Relaxed crystal structures

LuPd2 (I4/mmm), relaxed in r2SCAN:
{"group": "I4/mmm", "cell": {"a": 3.471, "c": 8.997}, "sites": [["Pd", "4e", 0, 0, 0.3345], ["Lu", "2a", 0, 0, 0]]}

TaPd2 (I4/mmm), relaxed in LDA:
{"group": "I4/mmm", "cell": {"a": 3.313, "c": 8.293}, "sites": [["Pd", "4e", 0, 0, 0.3367], ["Ta", "2a", 0, 0, 0]]}

TaPd2 (C2/m), relaxed in r2SCAN:
{"group": "C2/m", "cell": {"a": 4.835, "b": 8.409, "c": 7.033, "beta": 101.56}, "sites": [["Ta", "2a", 0, 0, 0], ["Ta", "4i", 0.7358, 0, 0.3308], ["Pd", "4g", 0, 0.3339, 0], ["Pd", "8j", 0.7536, 0.3342, 0.3318]]}
